Relaxed structures: P41212 SiO2(001) on I-42m Zr3GeO8(001)

1 cell of SiO2(001) on 1 of Zr3GeO8(001), with [010] along [100]; the film is strained by +1.1% and +1.1% in the plane and −0.8% along its normal. The learned potential PET-MAD placed the film on the substrate, for up to three pairs of terminations. DFT then relaxed up to 6 Å on each side of the interface, with the rest of the substrate held and the rest of the film rigid, and the same atoms of each slab alone.

The interface (4 Ge, 54 O, 11 Si and 12 Zr atoms), relaxed in r2SCAN+rVV10:
81
Lattice="5.0088 0 0 0 5.0088 0 0 0 53.76" pbc="T T F"
O 1.334 1.342 7.261
O 3.663 3.671 7.26
Ge 2.499 2.505 7.967
Zr 5.003 0.002 8.197
O 3.58 1.425 8.928
O 1.418 3.585 8.929
O 0.961 0.966 9.863
O 4.038 4.044 9.862
Zr 2.501 0.003 10.753
Zr 5.007 2.507 10.753
O 3.478 1.532 11.683
O 1.53 3.48 11.682
O 1.069 1.069 12.445
O 3.94 3.94 12.445
Ge 0 0 13.382
Zr 2.504 2.504 13.382
O 3.94 1.069 14.319
O 1.069 3.94 14.319
O 1.519 1.519 15.044
O 3.49 3.49 15.044
Zr 2.504 0 15.996
Zr 0 2.504 15.996
O 4.023 0.986 16.948
O 0.986 4.023 16.948
O 1.435 1.435 17.673
O 3.573 3.573 17.673
Zr 0 0 18.61
Ge 2.504 2.504 18.61
O 3.573 1.435 19.547
O 1.435 3.573 19.547
O 0.986 0.986 20.272
O 4.023 4.023 20.272
Zr 2.504 0 21.223
Zr 0 2.504 21.223
O 3.502 1.505 22.193
O 1.537 3.478 22.152
O 1.062 1.082 22.87
O 3.943 3.928 22.939
Ge 5.002 0.034 23.822
Zr 2.514 2.505 23.85
O 1.096 3.962 24.697
O 3.917 1.029 24.81
O 1.442 1.495 25.399
O 3.423 3.425 25.682
Zr 2.27 4.945 26.378
Zr 0.014 2.383 26.524
O 0.85 3.967 27.283
O 3.616 1.16 27.554
O 1.206 1.435 28.045
Si 2.613 1.66 28.76
O 3.008 3.191 29.158
O 2.827 0.694 30.046
Si 2.656 4.146 30.438
O 1.134 3.852 30.881
O 3.637 3.796 31.666
Si 0.154 3.555 32.128
O 0.334 2.018 32.585
O 0.49 4.523 33.376
Si 0.677 1.052 33.831
O 2.212 1.262 34.283
O 4.716 1.381 35.08
Si 3.181 1.589 35.531
O 2.974 3.124 35.983
O 2.848 0.62 36.779
Si 2.646 4.093 37.233
O 1.112 3.879 37.684
O 3.616 3.763 38.48
Si 0.142 3.556 38.933
O 0.347 2.021 39.387
O 0.477 4.525 40.181
Si 0.677 1.052 40.635
O 2.212 1.262 41.087
O 4.716 1.357 41.892
Si 3.179 1.566 42.342
O 2.988 3.087 42.834
O 2.831 0.583 43.572
Si 2.679 4.064 44.075
O 1.172 3.782 44.584
O 3.722 3.849 45.293
Si 0.145 4.507 45.595
O 0.477 0.665 46.493

The strained slab of P41212 SiO2(001) alone (22 O and 11 Si atoms), relaxed in r2SCAN+rVV10:
33
Lattice="5.0088 0 0 0 5.0088 0 0 0 32" pbc="T T F"
O 0.989 1.252 6.814
Si 2.206 1.583 7.645
O 2.875 3.014 7.927
O 2.959 0.556 8.634
Si 2.669 4.059 9.141
O 1.148 3.909 9.662
O 3.646 3.748 10.384
Si 0.157 3.559 10.881
O 0.361 2.023 11.336
O 0.451 4.526 12.142
Si 0.672 1.052 12.589
O 2.207 1.262 13.041
O 4.711 1.381 13.837
Si 3.176 1.589 14.289
O 2.969 3.124 14.741
O 2.843 0.62 15.536
Si 2.641 4.093 15.99
O 1.107 3.879 16.442
O 3.611 3.763 17.238
Si 0.137 3.556 17.691
O 0.343 2.021 18.144
O 0.472 4.525 18.938
Si 0.672 1.052 19.393
O 2.207 1.262 19.845
O 4.711 1.357 20.649
Si 3.174 1.566 21.099
O 2.983 3.087 21.591
O 2.827 0.583 22.329
Si 2.675 4.064 22.832
O 1.167 3.782 23.341
O 3.717 3.849 24.05
Si 0.141 4.507 24.352
O 0.472 0.665 25.251

The strained slab of P41212 SiO2(001) alone (22 O and 11 Si atoms), relaxed in r2SCAN+rVV10:
33
Lattice="5.0088 0 0 0 5.0088 0 0 0 32" pbc="T T F"
O 4.129 3.63 7.106
Si 2.832 3.286 7.801
O 2.192 1.826 7.973
O 1.944 4.29 8.684
Si 1.791 0.815 9.167
O 0.27 1.025 9.645
O 2.77 1.093 10.431
Si 4.301 1.319 10.89
O 4.477 2.859 11.348
O 4.632 0.354 12.141
Si 4.825 3.826 12.594
O 1.351 3.615 13.046
O 3.855 3.496 13.842
Si 2.32 3.288 14.294
O 2.112 1.753 14.746
O 1.987 4.258 15.541
Si 1.785 0.784 15.995
O 0.251 0.998 16.447
O 2.754 1.114 17.243
Si 4.29 1.322 17.696
O 4.495 2.857 18.149
O 4.624 0.352 18.943
Si 4.825 3.826 19.398
O 1.351 3.615 19.85
O 3.859 3.493 20.651
Si 2.319 3.295 21.098
O 2.108 1.76 21.554
O 2.01 4.265 22.35
Si 1.813 0.784 22.812
O 0.278 0.957 23.29
O 2.822 1.177 24.015
Si 4.28 1.818 24.195
O 4.62 3.086 24.945

The interface (4 Ge, 54 O, 11 Si and 12 Zr atoms), relaxed in r2SCAN+rVV10:
81
Lattice="5.0088 0 0 0 5.0088 0 0 0 53.76" pbc="T T F"
O 1.163 1.177 7.22
O 3.839 3.853 7.221
Zr 2.498 0.009 8.178
Zr 5.004 2.514 8.179
O 3.505 1.508 9.07
O 1.502 3.511 9.069
O 1.074 1.077 9.896
O 3.936 3.934 9.896
Ge 0 0 10.807
Zr 2.503 2.506 10.783
O 3.93 1.078 11.719
O 1.079 3.932 11.719
O 1.519 1.519 12.462
O 3.49 3.49 12.462
Zr 2.504 0 13.414
Zr 0 2.504 13.414
O 4.023 0.986 14.366
O 0.986 4.023 14.366
O 1.435 1.435 15.09
O 3.573 3.573 15.09
Zr 0 0 16.027
Ge 2.504 2.504 16.027
O 3.573 1.435 16.964
O 1.435 3.573 16.964
O 0.986 0.986 17.689
O 4.023 4.023 17.689
Zr 2.504 0 18.641
Zr 0 2.504 18.641
O 3.49 1.519 19.593
O 1.519 3.49 19.593
O 1.069 1.069 20.318
O 3.94 3.94 20.318
Ge 0 0 21.255
Zr 2.504 2.504 21.255
O 3.938 1.052 22.201
O 1.066 3.926 22.165
O 1.512 1.502 22.893
O 3.473 3.462 22.977
Zr 2.508 0.017 23.872
Zr 0.006 2.467 23.871
O 0.982 4.01 24.766
O 3.995 1.001 24.857
O 1.414 1.382 25.486
O 3.575 3.583 25.742
Ge 2.372 2.522 26.455
Zr 0.085 4.994 26.522
O 1.197 3.482 27.279
O 3.266 1.315 27.477
O 0.822 0.84 28.217
Si 2.324 0.846 28.78
O 2.924 4.425 29.254
O 2.575 1.892 29.983
Si 2.488 3.425 30.461
O 0.973 3.743 30.913
O 3.475 3.666 31.713
Si 4.991 3.978 32.164
O 0.125 0.508 32.631
O 0.341 3.012 33.408
Si 0.498 1.474 33.869
O 2.032 1.263 34.321
O 4.537 1.145 35.118
Si 3.001 0.936 35.569
O 2.794 4.41 36.021
O 2.669 1.906 36.817
Si 2.467 3.441 37.271
O 0.932 3.655 37.722
O 3.436 3.771 38.519
Si 4.972 3.979 38.971
O 0.168 0.505 39.425
O 0.297 3.009 40.219
Si 0.498 1.474 40.673
O 2.032 1.263 41.125
O 4.536 1.169 41.93
Si 2.999 0.96 42.38
O 2.808 4.447 42.872
O 2.652 1.943 43.61
Si 2.5 3.47 44.112
O 0.992 3.753 44.622
O 3.542 3.686 45.331
Si 4.975 3.027 45.633
O 0.297 1.861 46.532
